Relaxed structures from a DFT study of the ligand transfer F* + SiHCl(CH3)2 → Cl* + SiHF(CH3)2, which hands Cl to a top Al atom (originally bonded to 5 F) on α-AlF3(01-12) at its fivefold site

They can include metastable forms and reference structures, such as a clean host or a free molecule. Learned potentials proposed many of the starting structures, and made any amorphous part.

A slab (Al48C2ClF144H7Si), relaxed in r2SCAN+rVV10 with the first 56 atoms held:
203
Lattice="13.872 0 0 0.5614 13.8607 0 0 0 27.5" pbc="T T F"
F 6.68 0.451 6
F 13.616 0.451 6.001
F 3.353 3.916 6
F 10.285 3.914 6.001
F 6.958 7.379 6.001
F 13.898 7.383 6
F 3.633 10.847 6
F 10.57 10.849 6
F 1.965 0.369 7.363
F 8.901 0.369 7.363
F 3.991 1.794 7.396
F 10.927 1.794 7.397
F 5.574 3.834 7.363
F 12.509 3.834 7.362
F 0.663 5.26 7.395
F 7.6 5.259 7.396
F 2.246 7.3 7.363
F 9.181 7.299 7.362
F 4.272 8.725 7.396
F 11.207 8.725 7.395
F 5.854 10.765 7.363
F 12.791 10.765 7.363
F 0.944 12.19 7.396
F 7.88 12.19 7.396
Al 0.153 0.141 7.579
Al 7.089 0.141 7.579
Al 3.762 3.606 7.579
Al 10.697 3.606 7.58
Al 0.434 7.072 7.579
Al 7.37 7.071 7.579
Al 4.042 10.536 7.579
Al 10.978 10.537 7.579
Al 3.605 0.18 7.966
Al 10.541 0.18 7.967
Al 0.277 3.646 7.966
Al 7.214 3.645 7.967
Al 3.886 7.111 7.966
Al 10.822 7.111 7.965
Al 0.559 10.576 7.966
Al 7.494 10.576 7.966
F 6.93 1.913 8.076
F 13.866 1.913 8.076
F 2.002 3.298 8.083
F 8.938 3.297 8.086
F 3.603 5.378 8.076
F 10.539 5.378 8.075
F 5.611 6.763 8.085
F 12.546 6.763 8.082
F 7.211 8.843 8.075
F 14.147 8.843 8.077
F 2.283 10.227 8.084
F 9.219 10.228 8.083
F 3.883 12.308 8.076
F 10.819 12.308 8.077
F 5.891 13.693 8.084
F 12.827 13.693 8.084
F 4.141 3.336 9.423
F 11.075 3.339 9.422
F 7.753 6.805 9.421
F 4.423 10.269 9.422
F 11.356 10.27 9.424
F 1.093 13.73 9.42
F 8.029 13.735 9.424
F 0.798 6.819 9.45
F 3.293 0.605 9.615
F 10.226 0.604 9.616
F 6.899 4.069 9.616
F 13.835 4.068 9.613
F 3.576 7.537 9.613
F 10.524 7.537 9.617
F 7.181 11.001 9.615
F 14.117 10.988 9.618
F 5.458 0.598 10.879
F 12.391 0.597 10.877
F 0.667 2.009 10.867
F 7.604 2.017 10.884
F 2.132 4.057 10.875
F 9.064 4.062 10.876
F 4.286 5.476 10.873
F 11.213 5.481 10.881
F 5.744 7.531 10.866
F 12.68 7.53 10.929
F 0.948 8.941 10.925
F 7.886 8.949 10.881
F 2.41 10.99 10.871
F 9.345 10.996 10.877
F 4.557 12.412 10.879
F 11.491 12.413 10.882
Al 0.272 0.273 11.135
Al 7.209 0.278 11.14
Al 3.882 3.741 11.139
Al 10.818 3.743 11.137
Al 7.492 7.208 11.136
Al 4.161 10.67 11.137
Al 11.097 10.673 11.14
Al 0.561 7.199 11.2
Al 3.743 0.28 11.35
Al 0.417 3.737 11.344
Al 4.031 7.207 11.343
Al 10.679 0.281 11.351
Al 7.351 3.747 11.351
Al 10.963 7.211 11.354
Al 0.697 10.672 11.354
Al 7.633 10.677 11.351
F 3.495 2.042 11.615
F 10.428 2.043 11.614
F 5.599 3.419 11.614
F 12.533 3.413 11.606
F 7.103 5.51 11.613
F 14.04 5.489 11.623
F 2.29 6.868 11.611
F 9.207 6.886 11.604
F 3.781 8.971 11.613
F 10.705 8.976 11.616
F 5.879 10.355 11.613
F 12.812 10.357 11.617
F 7.383 12.44 11.616
F 14.318 12.438 11.607
F 2.551 13.815 11.611
F 9.487 13.817 11.614
F 6.903 0.742 12.879
F 13.836 0.735 12.872
F 3.577 4.206 12.879
F 10.502 4.209 12.871
F 14.166 7.622 12.949
F 7.191 7.674 12.874
F 3.85 11.145 12.87
F 10.784 11.142 12.876
F 4.136 0.011 13.069
F 11.067 0.008 13.071
F 0.815 3.424 13.054
F 7.734 3.474 13.072
F 4.458 6.927 13.051
F 11.32 6.934 13.075
F 1.096 10.432 13.071
F 8.024 10.408 13.071
F 0.955 5.559 14.344
F 2.443 7.581 14.347
F 2.119 0.638 14.412
F 9.054 0.634 14.428
F 4.263 2.147 14.419
F 11.202 2.142 14.41
F 5.724 4.099 14.442
F 12.661 4.092 14.379
F 7.872 5.607 14.407
F 9.334 7.559 14.449
F 4.569 9.083 14.376
F 11.476 9.079 14.418
F 6.01 11.043 14.417
F 12.939 11.046 14.419
F 1.226 12.542 14.43
F 8.154 12.542 14.423
Al 0.377 0.417 14.521
Al 7.31 0.418 14.528
Al 3.978 3.887 14.532
Al 10.921 3.88 14.515
Al 7.591 7.345 14.524
Al 4.267 10.814 14.514
Al 11.199 10.815 14.522
Al 0.709 7.303 14.66
Al 3.881 0.401 14.91
Al 10.82 0.399 14.913
Al 0.557 3.859 14.874
Al 7.494 3.863 14.915
Al 4.169 7.338 14.872
Al 11.108 7.323 14.906
Al 0.837 10.791 14.901
Al 7.77 10.794 14.913
F 5.682 0.097 15.1
F 12.621 0.09 15.094
F 0.247 2.06 15.126
F 7.185 2.063 15.135
F 2.355 3.553 15.109
F 9.293 3.551 15.087
F 3.853 5.54 15.123
F 10.793 5.516 15.142
F 5.966 7.023 15.096
F 12.878 7.001 15.072
F 0.517 9.019 15.099
F 7.462 8.994 15.124
F 2.647 10.484 15.104
F 9.571 10.492 15.101
F 4.137 12.459 15.123
F 11.069 12.461 15.134
H 1.142 6.963 16.375
F 3.587 0.804 16.495
F 10.542 0.822 16.496
F 0.222 4.275 16.455
F 7.231 4.284 16.501
F 10.832 7.747 16.499
F 3.889 7.794 16.453
F 0.548 11.2 16.494
F 7.476 11.197 16.499
Si 1.104 7.006 17.924
H 12.531 7.204 18.007
H 0.959 9.453 18.024
H 2.647 8.9 18.073
H 13.053 5.512 18.153
Cl 2.482 5.587 18.429
C 13.277 6.536 18.443
C 1.636 8.694 18.42
H 13.213 6.617 19.531
H 1.619 8.758 19.511

A slab (Al48C2ClF144H7Si), relaxed in r2SCAN+rVV10 with the first 56 atoms held:
203
Lattice="13.872 0 0 0.5614 13.8607 0 0 0 27.5" pbc="T T F"
F 6.68 0.451 6
F 13.616 0.451 6.001
F 3.353 3.916 6
F 10.285 3.914 6.001
F 6.958 7.379 6.001
F 13.898 7.383 6
F 3.633 10.847 6
F 10.57 10.849 6
F 1.965 0.369 7.363
F 8.901 0.369 7.363
F 3.991 1.794 7.396
F 10.927 1.794 7.397
F 5.574 3.834 7.363
F 12.509 3.834 7.362
F 0.663 5.26 7.395
F 7.6 5.259 7.396
F 2.246 7.3 7.363
F 9.181 7.299 7.362
F 4.272 8.725 7.396
F 11.207 8.725 7.395
F 5.854 10.765 7.363
F 12.791 10.765 7.363
F 0.944 12.19 7.396
F 7.88 12.19 7.396
Al 0.153 0.141 7.579
Al 7.089 0.141 7.579
Al 3.762 3.606 7.579
Al 10.697 3.606 7.58
Al 0.434 7.072 7.579
Al 7.37 7.071 7.579
Al 4.042 10.536 7.579
Al 10.978 10.537 7.579
Al 3.605 0.18 7.966
Al 10.541 0.18 7.967
Al 0.277 3.646 7.966
Al 7.214 3.645 7.967
Al 3.886 7.111 7.966
Al 10.822 7.111 7.965
Al 0.559 10.576 7.966
Al 7.494 10.576 7.966
F 6.93 1.913 8.076
F 13.866 1.913 8.076
F 2.002 3.298 8.083
F 8.938 3.297 8.086
F 3.603 5.378 8.076
F 10.539 5.378 8.075
F 5.611 6.763 8.085
F 12.546 6.763 8.082
F 7.211 8.843 8.075
F 14.147 8.843 8.077
F 2.283 10.227 8.084
F 9.219 10.228 8.083
F 3.883 12.308 8.076
F 10.819 12.308 8.077
F 5.891 13.693 8.084
F 12.827 13.693 8.084
F 4.143 3.334 9.42
F 11.076 3.339 9.422
F 7.753 6.804 9.42
F 4.422 10.27 9.423
F 11.355 10.271 9.424
F 1.093 13.731 9.42
F 8.029 13.735 9.424
F 0.798 6.819 9.451
F 3.293 0.603 9.615
F 10.226 0.605 9.615
F 6.901 4.069 9.616
F 13.833 4.069 9.613
F 3.576 7.537 9.614
F 10.524 7.537 9.617
F 7.18 11.001 9.614
F 14.119 10.988 9.618
F 5.458 0.597 10.879
F 12.391 0.598 10.876
F 0.667 2.011 10.865
F 7.604 2.016 10.882
F 2.132 4.056 10.871
F 9.067 4.063 10.878
F 4.287 5.476 10.871
F 11.214 5.481 10.881
F 5.743 7.529 10.867
F 12.681 7.53 10.93
F 0.948 8.94 10.924
F 7.886 8.948 10.879
F 2.411 10.99 10.875
F 9.344 10.996 10.875
F 4.556 12.41 10.883
F 11.49 12.413 10.881
Al 0.272 0.275 11.135
Al 7.209 0.277 11.14
Al 3.883 3.741 11.133
Al 10.82 3.743 11.137
Al 7.492 7.208 11.135
Al 4.16 10.669 11.14
Al 11.096 10.673 11.14
Al 0.561 7.201 11.202
Al 0.417 3.738 11.342
Al 7.353 3.746 11.35
Al 4.031 7.207 11.345
Al 7.632 10.677 11.35
Al 3.743 0.278 11.35
Al 10.679 0.281 11.35
Al 10.963 7.212 11.354
Al 0.696 10.673 11.356
F 3.497 2.042 11.614
F 10.428 2.044 11.614
F 5.6 3.419 11.613
F 12.534 3.414 11.609
F 7.104 5.509 11.614
F 14.041 5.49 11.624
F 2.29 6.867 11.612
F 9.207 6.886 11.603
F 3.781 8.97 11.616
F 10.705 8.976 11.615
F 5.879 10.353 11.612
F 12.811 10.358 11.615
F 7.383 12.44 11.616
F 14.317 12.44 11.606
F 2.551 13.817 11.611
F 9.486 13.818 11.614
F 6.904 0.744 12.878
F 13.837 0.748 12.87
F 3.574 4.209 12.869
F 10.512 4.21 12.875
F 7.187 7.674 12.872
F 3.854 11.136 12.878
F 10.778 11.143 12.875
F 14.17 7.621 12.953
F 4.136 0.006 13.07
F 11.066 0.006 13.07
F 0.807 3.428 13.057
F 7.745 3.471 13.069
F 4.453 6.93 13.057
F 11.324 6.934 13.073
F 1.097 10.425 13.068
F 8.021 10.406 13.07
F 2.124 0.643 14.415
F 9.055 0.633 14.432
F 4.279 2.142 14.4
F 11.2 2.142 14.4
F 5.731 4.1 14.413
F 12.664 4.088 14.436
F 0.948 5.56 14.35
F 7.88 5.607 14.405
F 2.443 7.577 14.366
F 9.333 7.566 14.43
F 4.56 9.08 14.418
F 11.474 9.081 14.42
F 6.006 11.038 14.417
F 12.936 11.048 14.394
F 1.231 12.547 14.387
F 8.154 12.541 14.416
Al 0.38 0.415 14.515
Al 7.312 0.417 14.527
Al 3.99 3.878 14.512
Al 10.918 3.879 14.521
Al 7.593 7.346 14.52
Al 4.261 10.815 14.528
Al 11.199 10.818 14.521
Al 0.704 7.311 14.669
Al 3.886 0.4 14.908
Al 10.825 0.398 14.912
Al 0.569 3.856 14.878
Al 7.494 3.865 14.908
Al 4.169 7.328 14.883
Al 11.102 7.327 14.903
Al 0.83 10.8 14.9
Al 7.768 10.794 14.911
F 5.686 0.094 15.101
F 12.625 0.092 15.089
F 0.254 2.059 15.132
F 7.184 2.065 15.132
F 2.369 3.54 15.094
F 9.292 3.55 15.098
F 3.858 5.521 15.123
F 10.784 5.519 15.137
F 5.97 7.015 15.092
F 12.871 7.004 15.075
F 0.512 9.028 15.101
F 7.462 8.992 15.125
F 2.638 10.495 15.107
F 9.57 10.496 15.099
F 4.139 12.464 15.132
F 11.072 12.462 15.138
H 1.129 6.943 16.375
F 3.598 0.831 16.489
F 10.552 0.834 16.493
F 0.306 4.27 16.48
F 7.201 4.291 16.49
F 3.901 7.718 16.482
F 10.808 7.741 16.493
F 7.474 11.205 16.495
F 0.526 11.278 16.465
Si 1.063 6.925 17.922
H 12.487 7.234 17.979
H 2.161 4.754 18.08
H 12.949 5.524 18.121
H 3.354 6.089 18.13
C 13.206 6.541 18.416
Cl 1.505 8.858 18.402
C 2.374 5.752 18.465
H 13.136 6.621 19.503
H 2.375 5.707 19.556

A slab (Al48C2ClF144H7Si), relaxed in r2SCAN+rVV10 with the first 56 atoms held:
203
Lattice="13.872 0 0 0.5614 13.8607 0 0 0 27.5" pbc="T T F"
F 6.68 0.451 6
F 13.616 0.451 6.001
F 3.353 3.916 6
F 10.285 3.914 6.001
F 6.958 7.379 6.001
F 13.898 7.383 6
F 3.633 10.847 6
F 10.57 10.849 6
F 1.965 0.369 7.363
F 8.901 0.369 7.363
F 3.991 1.794 7.396
F 10.927 1.794 7.397
F 5.574 3.834 7.363
F 12.509 3.834 7.362
F 0.663 5.26 7.395
F 7.6 5.259 7.396
F 2.246 7.3 7.363
F 9.181 7.299 7.362
F 4.272 8.725 7.396
F 11.207 8.725 7.395
F 5.854 10.765 7.363
F 12.791 10.765 7.363
F 0.944 12.19 7.396
F 7.88 12.19 7.396
Al 0.153 0.141 7.579
Al 7.089 0.141 7.579
Al 3.762 3.606 7.579
Al 10.697 3.606 7.58
Al 0.434 7.072 7.579
Al 7.37 7.071 7.579
Al 4.042 10.536 7.579
Al 10.978 10.537 7.579
Al 3.605 0.18 7.966
Al 10.541 0.18 7.967
Al 0.277 3.646 7.966
Al 7.214 3.645 7.967
Al 3.886 7.111 7.966
Al 10.822 7.111 7.965
Al 0.559 10.576 7.966
Al 7.494 10.576 7.966
F 6.93 1.913 8.076
F 13.866 1.913 8.076
F 2.002 3.298 8.083
F 8.938 3.297 8.086
F 3.603 5.378 8.076
F 10.539 5.378 8.075
F 5.611 6.763 8.085
F 12.546 6.763 8.082
F 7.211 8.843 8.075
F 14.147 8.843 8.077
F 2.283 10.227 8.084
F 9.219 10.228 8.083
F 3.883 12.308 8.076
F 10.819 12.308 8.077
F 5.891 13.693 8.084
F 12.827 13.693 8.084
F 4.142 3.338 9.419
F 0.814 6.803 9.42
F 7.747 6.806 9.422
F 4.42 10.269 9.424
F 11.358 10.264 9.417
F 1.095 13.732 9.423
F 8.028 13.734 9.422
F 11.058 3.357 9.46
F 3.291 0.604 9.615
F 10.228 0.604 9.615
F 6.924 4.072 9.619
F 13.845 4.068 9.616
F 3.569 7.538 9.613
F 10.505 7.521 9.615
F 7.177 11 9.614
F 14.118 11.001 9.615
F 5.457 0.596 10.876
F 12.397 0.592 10.875
F 0.684 2.011 10.881
F 7.607 2.016 10.883
F 2.136 4.066 10.874
F 4.276 5.484 10.876
F 11.21 5.474 10.929
F 5.733 7.532 10.868
F 12.672 7.523 10.868
F 0.947 8.946 10.879
F 7.88 8.949 10.879
F 2.41 10.992 10.88
F 9.343 10.992 10.87
F 4.556 12.411 10.881
F 11.493 12.406 10.866
F 9.076 4.067 10.957
Al 0.275 0.276 11.139
Al 7.211 0.278 11.139
Al 3.884 3.742 11.134
Al 0.551 7.204 11.134
Al 7.484 7.208 11.136
Al 4.162 10.672 11.139
Al 11.097 10.67 11.129
Al 10.83 3.734 11.22
Al 3.744 0.28 11.349
Al 10.682 0.273 11.347
Al 4.023 7.212 11.347
Al 10.956 7.206 11.347
Al 0.696 10.674 11.35
Al 7.631 10.677 11.349
Al 0.425 3.741 11.352
Al 7.354 3.746 11.359
F 3.495 2.043 11.613
F 10.434 2.023 11.632
F 5.597 3.42 11.598
F 12.56 3.398 11.614
F 7.092 5.513 11.614
F 14.044 5.506 11.615
F 2.27 6.888 11.61
F 9.199 6.894 11.614
F 3.774 8.975 11.616
F 10.709 8.973 11.6
F 5.878 10.352 11.613
F 12.814 10.35 11.61
F 7.381 12.438 11.613
F 14.322 12.437 11.617
F 2.553 13.812 11.613
F 9.487 13.807 11.607
F 6.895 0.738 12.874
F 13.839 0.742 12.878
F 3.591 4.21 12.871
F 7.162 7.681 12.869
F 14.115 7.676 12.868
F 3.856 11.137 12.879
F 10.785 11.133 12.862
F 10.605 4.146 12.978
F 4.131 0.003 13.068
F 0.836 3.472 13.069
F 7.69 3.468 13.077
F 4.416 6.942 13.066
F 11.354 6.962 13.06
F 1.088 10.401 13.07
F 8.018 10.404 13.07
F 11.642 13.828 13.058
F 2.118 0.631 14.424
F 9.052 0.63 14.383
F 4.28 2.138 14.394
F 11.222 2.091 14.398
F 12.718 4.121 14.433
F 0.957 5.618 14.423
F 7.861 5.619 14.415
F 2.399 7.578 14.401
F 9.32 7.59 14.393
F 4.545 9.076 14.424
F 11.489 9.076 14.388
F 6.007 11.031 14.431
F 12.946 11.024 14.414
F 1.22 12.538 14.415
F 8.157 12.535 14.42
Al 0.372 0.416 14.527
Al 7.313 0.416 14.521
Al 3.992 3.876 14.518
F 5.727 4.104 14.467
Al 0.657 7.35 14.513
Al 7.58 7.351 14.512
Al 4.264 10.814 14.527
Al 11.199 10.805 14.506
Al 10.975 3.839 14.721
Al 3.887 0.4 14.905
Al 10.816 0.38 14.887
Al 0.578 3.862 14.91
Al 7.499 3.859 14.915
Al 4.156 7.326 14.907
Al 11.086 7.338 14.876
Al 0.835 10.794 14.91
Al 7.775 10.791 14.913
F 9.256 3.533 15.028
F 5.684 0.081 15.091
F 12.623 0.079 15.109
F 0.255 2.061 15.141
F 7.174 2.052 15.147
F 2.375 3.534 15.084
F 3.843 5.526 15.117
F 10.762 5.574 15.096
F 5.955 7.027 15.101
F 12.897 7.035 15.081
F 0.533 8.992 15.133
F 7.454 8.992 15.133
F 2.636 10.491 15.101
F 9.574 10.472 15.087
F 11.069 12.439 15.106
F 4.136 12.46 15.135
F 10.473 0.71 16.482
F 3.605 0.83 16.488
F 0.401 4.281 16.52
F 7.253 4.287 16.509
F 3.852 7.726 16.493
F 10.791 7.782 16.462
F 0.543 11.203 16.496
F 7.501 11.201 16.501
Cl 11.376 3.373 17.039
H 12.502 6.048 17.364
H 9.489 5.88 17.93
Si 11.8 5.115 18.251
C 10.136 5.704 18.789
H 13.798 4.039 19.158
H 10.238 6.651 19.325
H 9.65 4.979 19.444
C 12.878 4.436 19.586
H 12.374 3.647 20.145
H 13.139 5.233 20.286
